Relaxed structures: Cs2Cd3N2Se

In Cs2Cd3N2Se, every N atom was replaced by P or As. Each began in the structure of Cs2Cd3N2Se, and the atoms and the lattice relaxed within its symmetry.

Cs2Cd3N2Se (P6/mmm), unstable to distortion according to a learned potential, relaxed in PBE (VASP) (doubtful):
{"group": "P6/mmm", "cell": {"a": 7.0, "c": 7.072}, "sites": [["Cd", "3f", 0, 0.5, 0], ["Cs", "2d", "1/3", "2/3", 0.5], ["N", "2c", "1/3", "2/3", 0], ["Se", "1b", 0, 0, 0.5]]}
